Relaxed structures from a DFT study of interstitial H near the interface of amorphous HfO2 on amorphous InGa3Zn2O8

They can include metastable forms and reference structures, such as a clean host or a free molecule. Learned potentials proposed many of the starting structures, and made any amorphous part.

A periodic cell (Ga30HHf40In10O160Zn20, net moment 1 μB), relaxed in r2SCAN:
261
Lattice="11 0 0 0 11 0 0 0 25.96" pbc="T T T"
O 6.318 8.386 0
Ga 0.879 4.841 0.205
O 0.637 1.319 0.351
Ga 1.832 9.342 0.544
O 4.282 10.985 0.646
O 4.525 5.737 0.718
O 0.61 7.99 0.773
O 10.284 5.819 0.943
O 3.474 8.457 0.902
Zn 4.778 1.884 0.99
In 9.734 2.441 1.081
O 7.703 9.96 1.329
Zn 7.291 0.856 1.724
O 1.848 5.497 1.688
O 7.191 5.873 1.707
Zn 7.1 7.973 1.794
In 9.794 9.83 1.833
O 1.036 10.349 1.912
Ga 1.405 1.289 2.111
O 6.237 2.613 2.127
Zn 5.743 4.568 2.111
Ga 4.512 9.77 2.085
O 3.161 2.021 2.16
Ga 0.52 6.771 2.268
O 9.078 7.787 2.305
O 0.593 3.032 2.357
O 9.344 0.87 2.463
O 8.895 3.72 2.537
Ga 8.91 5.601 2.522
In 3.475 6.764 2.469
Zn 2.656 3.831 2.698
O 5.241 8.075 2.845
O 5.769 0.054 2.971
O 1.712 7.862 3.15
O 4.257 4.898 3.369
O 3.345 10.16 3.461
Zn 7.582 2.833 3.629
O 10.602 5.791 3.554
Zn 4.052 1.002 3.693
Ga 1.505 9.667 3.727
Ga 0.186 4.064 3.872
O 1.188 0.758 4.038
O 10.325 9.65 3.981
O 8.181 6.066 4.263
In 10.1 0.807 4.502
In 9.083 7.954 4.476
Ga 6.758 10.654 4.453
O 1.917 4.251 4.556
Ga 5.466 7.892 4.698
O 7.122 8.887 4.66
O 8.026 0.991 4.914
O 3.46 6.887 4.865
O 10.242 2.976 5.015
O 6.602 3.573 5.06
Ga 3.481 5.042 5.163
O 3.702 1.966 5.254
Ga 7.217 5.199 5.519
O 1.634 9.332 5.592
O 5.891 6.438 5.697
O 5.895 0.224 5.975
In 1.92 1.246 6.009
Zn 5.084 2.899 6.141
Ga 2.759 8.02 6.113
O 4.579 8.687 6.327
O 9.741 7.916 6.447
O 10.836 0.349 6.544
Zn 0.014 9.341 6.662
Ga 7.481 1.098 6.756
Ga 10.466 3.404 6.785
O 4.103 4.524 6.841
Ga 4.744 10.374 7.098
O 1.093 2.692 7.291
O 7.919 5.214 7.253
O 10.528 5.154 7.288
O 3.047 0.03 7.403
Zn 5.659 7.233 7.396
O 6.33 2.328 7.542
O 9.123 2.309 7.56
Ga 9.13 6.62 7.599
O 2.051 7.434 7.71
O 8.341 10.761 7.793
Ga 9.966 0.626 8.228
O 7.398 7.65 8.244
Zn 0.936 5.891 8.258
In 7.724 3.604 8.613
O 5.779 10.399 8.61
O 0.379 9.859 8.651
Ga 4.225 4.658 8.768
O 4.57 6.627 8.884
Ga 7.452 9.43 8.854
Ga 2.197 10.345 8.897
Zn 1.742 2.671 9.018
Zn 5.489 1.492 9.127
O 3.773 2.871 9.141
O 10.203 6.923 9.195
Ga 2.862 7.395 9.444
O 2.373 5.478 9.608
O 3.472 9.181 9.573
O 6.05 4.577 9.672
O 1.957 0.782 9.983
O 7.218 1.989 10.002
Ga 10.715 8.717 9.998
O 9.947 1.033 10.081
O 8.941 9.346 10.141
In 6.362 6.652 10.152
O 8.882 4.151 10.416
O 6.429 8.843 10.502
Ga 9.56 5.873 10.639
O 1.337 7.878 10.587
Ga 4.872 9.902 10.668
O 4.89 0.728 10.784
O 1.146 3.156 10.777
Ga 8.314 0.896 10.991
In 3.348 2.024 11.139
Zn 0.526 0.5 11.209
O 8.161 6.847 11.21
Zn 7.162 3.45 11.361
Ga 1.839 4.839 11.399
O 3.549 4.039 11.73
O 10.975 5.356 11.668
Ga 7.957 8.791 11.698
O 5.135 6.729 11.857
O 0.086 9.653 11.855
In 10.251 3.131 11.998
O 7.722 10.671 12.225
O 4.482 9.422 12.396
O 8.271 2.117 12.47
Ga 4.683 5.157 12.521
Ga 1.132 8.092 12.473
O 2.1 6.372 12.789
O 2.869 1.067 12.909
O 0.034 1.343 12.932
O 6.248 4.146 12.935
Zn 5.67 8.129 13.182
O 1.237 3.801 13.35
H 6.894 4.702 13.412
O 10.587 7.468 13.405
O 7.578 8.239 13.399
Zn 10.299 10.43 13.443
Zn 3.385 10.299 13.592
O 9.579 4.263 13.712
Hf 0.167 5.551 13.829
O 2.106 8.67 14.044
Hf 7.408 0.857 14.05
Hf 1.703 2.083 14.121
O 4.243 5.288 14.319
Zn 8.977 7.588 14.548
Hf 3.113 6.961 14.676
O 8.828 10.691 14.737
O 5.695 1.928 14.832
O 4.895 7.913 14.953
O 0.289 10.541 15.108
O 6.132 10.5 15.219
O 8.536 2.14 15.29
Hf 5.17 3.798 15.3
O 1.585 5.736 15.307
O 3.039 10.835 15.433
O 3.145 2.89 15.485
O 6.992 4.829 15.478
O 9.972 5.93 15.575
Hf 8.865 4.145 15.678
O 0.654 1.935 15.837
Hf 9.946 0.825 16.09
O 7.983 7.834 16.187
Hf 1.517 9.439 16.161
Hf 4.725 0.584 16.269
Hf 6.175 8.748 16.365
O 2.669 7.685 16.582
O 10.929 8.077 16.764
O 10.927 4.04 16.959
Hf 0.573 6.143 17.02
Hf 1.853 2.982 17.195
O 5.221 4.029 17.227
O 4.749 9.806 17.483
O 9.976 10.39 17.545
O 8.375 4.322 17.642
O 5.452 7.22 17.602
O 6.036 1.205 17.693
Hf 9.08 8.494 17.814
O 3.498 1.792 17.867
O 9.534 1.848 17.868
Hf 6.771 5.61 17.888
O 2.099 10.091 17.908
O 2.119 4.856 17.977
O 7.352 9.62 17.991
Hf 3.628 8.103 18.413
O 1.041 1.77 18.64
O 8.161 6.837 18.733
Hf 10.03 3.658 18.833
Hf 5.261 2.788 18.885
O 10.706 5.768 18.863
O 1.657 7.562 19.036
Hf 10.157 0.477 19.25
Hf 6.551 0.017 19.337
Hf 2.691 0.478 19.342
O 6.089 4.74 19.508
O 3.818 6.429 19.64
O 10.094 8.401 19.588
O 6.965 2.102 19.853
Hf 1.773 5.655 19.9
O 4.673 0.939 20
O 3.446 9.447 20.021
O 8.816 4.513 20.194
O 0.813 10.75 20.197
O 8.455 10.822 20.155
O 0.713 3.932 20.274
Hf 9.439 6.462 20.448
O 9.863 2.115 20.468
O 4.158 3.434 20.458
Hf 0.89 8.752 20.559
O 6.213 9.79 20.985
O 2.372 1.607 21.136
Hf 4.721 5.327 21.199
Hf 7.641 3.29 21.334
O 0.387 6.759 21.279
O 8.082 7.681 21.348
Hf 0.573 2.348 21.515
O 2.648 5.582 21.731
Hf 4.408 9.052 21.855
Hf 8.167 9.621 21.854
Hf 4.203 2.02 22.048
O 6.619 4.899 22.021
O 5.313 7.187 21.996
O 10.31 9.462 21.965
O 2.314 8.424 22.088
O 9.114 5.641 22.424
O 6.223 2.148 22.512
O 4.224 10.963 22.515
O 4.233 3.987 22.919
O 8.698 2.817 22.983
Hf 7.252 6.663 22.954
O 0.472 3.504 23.119
Hf 1.65 6.755 23.079
O 0.444 0.949 23.213
O 7.259 8.694 23.519
O 8.719 10.759 23.515
Hf 10.719 10.162 23.781
Hf 9.641 4.406 23.919
O 3.174 1.71 24.018
O 0.348 8.194 23.956
O 4.296 8.917 24.004
Hf 7.103 2.19 24.419
O 3.128 6.368 24.389
O 0.332 5.785 24.509
O 5.82 5.969 24.467
Hf 3.927 10.85 24.554
O 6.074 0.294 24.669
Hf 1.268 2.193 24.652
O 8.536 6.48 24.698
Hf 4.152 4.489 24.816
O 1.913 10.269 24.927
O 8.041 3.894 25.125
Hf 7.521 9.975 25.17
O 5.423 2.992 25.394
Hf 10.215 7.354 25.401
Hf 4.66 7.461 25.365
O 10.689 3.49 25.523
O 2.34 3.825 25.472
O 9.639 9.404 25.526
Zn 7.208 5.472 25.819
O 8.21 1.235 25.872

A periodic cell (Ga30HHf40In10O160Zn20, net moment 1 μB), relaxed in r2SCAN:
261
Lattice="11 0 0 0 11 0 0 0 25.96" pbc="T T T"
Ga 0.893 4.832 0.204
O 0.663 1.323 0.365
Ga 1.84 9.344 0.546
O 4.298 10.982 0.647
O 4.545 5.728 0.719
O 0.59 8.015 0.793
O 10.295 5.815 0.946
O 3.482 8.45 0.899
Zn 4.791 1.879 0.992
In 9.757 2.436 1.09
O 7.709 9.96 1.312
Zn 7.305 0.85 1.719
O 1.858 5.496 1.683
O 7.199 5.86 1.708
Zn 7.101 7.965 1.789
In 9.801 9.816 1.828
O 1.05 10.35 1.921
Ga 1.42 1.284 2.126
O 6.247 2.61 2.127
Zn 5.742 4.564 2.102
Ga 4.518 9.768 2.089
O 3.175 2.019 2.17
Ga 0.529 6.765 2.269
O 9.065 7.78 2.312
O 0.607 3.032 2.366
O 9.352 0.859 2.462
O 8.905 3.714 2.544
Ga 8.913 5.597 2.528
In 3.487 6.761 2.461
Zn 2.663 3.829 2.709
O 5.248 8.071 2.849
O 5.778 0.049 2.976
O 1.725 7.853 3.151
O 4.263 4.903 3.377
O 3.351 10.156 3.467
Zn 7.582 2.832 3.632
O 10.605 5.791 3.556
Zn 4.064 0.997 3.703
Ga 1.511 9.658 3.73
Ga 0.186 4.062 3.88
O 1.183 0.751 4.047
O 10.326 9.638 3.978
O 8.184 6.053 4.276
In 10.091 0.792 4.504
In 9.076 7.949 4.482
Ga 6.753 10.645 4.466
O 1.918 4.264 4.56
Ga 5.458 7.883 4.71
O 7.114 8.879 4.679
O 8.014 0.989 4.918
O 3.47 6.901 4.878
O 10.249 2.961 5.017
O 6.609 3.557 5.08
Ga 3.482 5.053 5.169
O 3.692 1.973 5.252
Ga 7.217 5.189 5.531
O 1.63 9.329 5.597
O 5.883 6.422 5.705
O 5.877 0.224 5.982
In 1.911 1.246 6.007
Zn 5.07 2.902 6.148
Ga 2.766 8.032 6.13
O 4.584 8.69 6.354
O 9.731 7.912 6.456
O 10.814 0.333 6.552
Zn 0.013 9.328 6.677
Ga 7.443 1.122 6.757
Ga 10.451 3.399 6.788
O 4.077 4.519 6.855
Ga 4.745 10.381 7.127
O 1.072 2.672 7.301
O 7.907 5.206 7.272
O 10.519 5.154 7.263
O 3.041 0.035 7.405
Zn 5.652 7.216 7.407
O 9.083 2.321 7.548
O 6.287 2.329 7.57
Ga 9.104 6.622 7.607
O 2.048 7.444 7.725
O 8.292 10.764 7.778
Ga 9.912 0.637 8.198
Zn 0.937 5.89 8.211
O 7.375 7.649 8.248
In 7.688 3.604 8.641
O 0.395 9.817 8.661
O 5.746 10.432 8.665
Ga 4.21 4.658 8.776
O 4.547 6.633 8.893
Ga 7.427 9.43 8.852
Ga 2.195 10.335 8.89
Zn 1.784 2.621 9.008
Zn 5.408 1.545 9.193
O 3.767 2.883 9.222
O 10.207 6.89 9.192
Ga 2.847 7.4 9.472
O 2.361 5.479 9.589
O 3.458 9.184 9.601
O 6.019 4.587 9.674
O 1.959 0.767 9.985
O 9.909 1.022 10.035
O 7.168 2.01 10.028
Ga 10.715 8.67 9.991
O 8.932 9.276 10.088
In 6.292 6.646 10.205
O 8.873 4.128 10.437
O 6.402 8.844 10.521
Ga 9.554 5.855 10.63
O 1.333 7.85 10.643
O 1.14 3.153 10.746
Ga 4.848 9.933 10.689
O 4.838 0.766 10.879
Ga 8.295 0.944 10.995
Zn 0.504 0.395 11.137
O 8.134 6.803 11.203
In 3.249 2.017 11.289
Ga 1.809 4.848 11.332
Zn 7.046 3.448 11.432
O 10.974 5.351 11.674
Ga 7.958 8.731 11.654
O 3.44 4.046 11.842
In 10.245 3.129 11.904
O 5.011 6.714 11.88
O 10.993 9.586 11.865
O 7.925 10.615 12.218
O 4.488 9.465 12.43
O 8.139 2.1 12.513
Ga 1.051 8.091 12.537
Ga 4.697 5.097 12.579
O 10.774 1.237 12.726
O 2.047 6.356 12.884
O 2.561 0.962 12.951
O 6.252 4.184 12.97
Zn 5.634 8.111 13.184
Zn 9.857 10.499 13.164
O 0.944 3.648 13.374
H 8.503 4.778 13.384
O 10.515 7.389 13.445
O 7.541 8.23 13.367
O 9.349 4.373 13.633
Zn 3.334 10.282 13.625
Hf 0.269 5.522 13.868
Hf 7.234 0.899 14.086
O 2.011 8.676 14.103
Hf 1.25 1.83 14.203
O 4.332 5.286 14.444
Zn 8.895 7.509 14.53
O 5.458 2.021 14.668
Hf 3.153 6.976 14.728
O 8.755 10.705 14.738
O 4.892 7.987 14.981
Hf 5.778 4.018 15.051
O 0.491 0.059 15.216
O 6.029 10.633 15.292
O 8.076 2.151 15.404
O 10.62 2.449 15.358
O 1.686 5.662 15.36
O 3.217 10.579 15.547
O 2.636 2.384 15.602
O 7.364 5.05 15.608
O 10.153 5.776 15.633
Hf 9.205 3.955 15.886
Hf 9.722 0.836 16.099
Hf 4.563 0.924 16.164
O 7.961 7.852 16.166
Hf 1.464 9.542 16.192
Hf 6.165 8.862 16.421
O 2.642 7.696 16.61
O 10.957 8.067 16.674
O 5.388 3.922 17.011
O 0.096 4.016 17.143
Hf 0.737 6.205 17.085
Hf 1.938 3.065 17.346
O 5.487 7.2 17.545
O 10.187 10.362 17.484
O 5.978 1.2 17.611
O 8.504 4.277 17.715
Hf 6.884 5.653 17.753
Hf 9.151 8.488 17.755
O 9.474 1.826 17.896
O 3.552 1.875 17.947
O 4.932 9.743 17.878
O 7.517 9.722 17.868
O 2.173 10.055 17.926
O 2.305 4.932 18.041
Hf 3.672 8.113 18.425
O 1.045 1.696 18.522
O 8.258 6.842 18.678
Hf 5.347 2.846 18.804
Hf 10.094 3.622 18.937
O 10.781 5.756 18.898
O 1.664 7.537 19.009
Hf 10.146 0.41 19.233
Hf 6.469 10.961 19.231
Hf 2.731 0.457 19.358
O 6.107 4.789 19.371
O 10.155 8.437 19.548
O 3.863 6.515 19.709
O 6.982 2.093 19.794
O 4.692 0.924 20.008
Hf 1.812 5.658 19.951
O 3.305 9.439 20.101
O 8.426 10.799 20.106
O 0.823 10.783 20.21
O 0.817 3.866 20.256
O 8.887 4.514 20.266
O 4.246 3.442 20.426
Hf 9.487 6.49 20.445
O 9.918 2.07 20.466
Hf 0.977 8.772 20.551
O 6.19 9.746 20.928
O 2.411 1.611 21.113
Hf 4.779 5.331 21.169
Hf 7.654 3.247 21.308
O 0.431 6.774 21.279
O 8.09 7.682 21.309
Hf 0.605 2.287 21.544
O 2.691 5.576 21.758
Hf 8.153 9.624 21.808
Hf 4.416 9.035 21.87
O 10.317 9.459 21.939
Hf 4.255 2.009 22.006
O 6.673 4.896 21.958
O 5.341 7.174 22.024
O 2.321 8.419 22.146
O 6.268 2.126 22.497
O 9.168 5.704 22.454
O 4.257 10.955 22.513
O 4.286 3.97 22.897
Hf 7.275 6.67 22.947
O 8.737 2.812 22.951
O 0.503 3.488 23.112
Hf 1.664 6.747 23.098
O 0.469 0.93 23.218
O 7.256 8.695 23.487
O 8.717 10.754 23.487
Hf 10.709 10.144 23.757
Hf 9.672 4.395 23.893
O 3.194 1.708 24.004
O 0.348 8.186 23.959
O 4.315 8.914 24.01
Hf 7.132 2.185 24.414
O 3.141 6.355 24.402
O 0.343 5.778 24.517
O 5.833 5.949 24.456
Hf 3.944 10.851 24.552
O 6.094 0.294 24.673
Hf 1.297 2.182 24.664
O 8.521 6.521 24.719
Hf 4.178 4.472 24.79
O 1.935 10.272 24.932
O 8.053 3.91 25.076
Hf 7.529 9.957 25.151
O 5.447 2.982 25.39
Hf 10.218 7.347 25.404
Hf 4.673 7.446 25.363
O 10.701 3.484 25.517
O 2.359 3.819 25.465
O 9.637 9.402 25.509
Zn 7.222 5.47 25.817
O 8.238 1.253 25.87
O 6.335 8.369 25.948
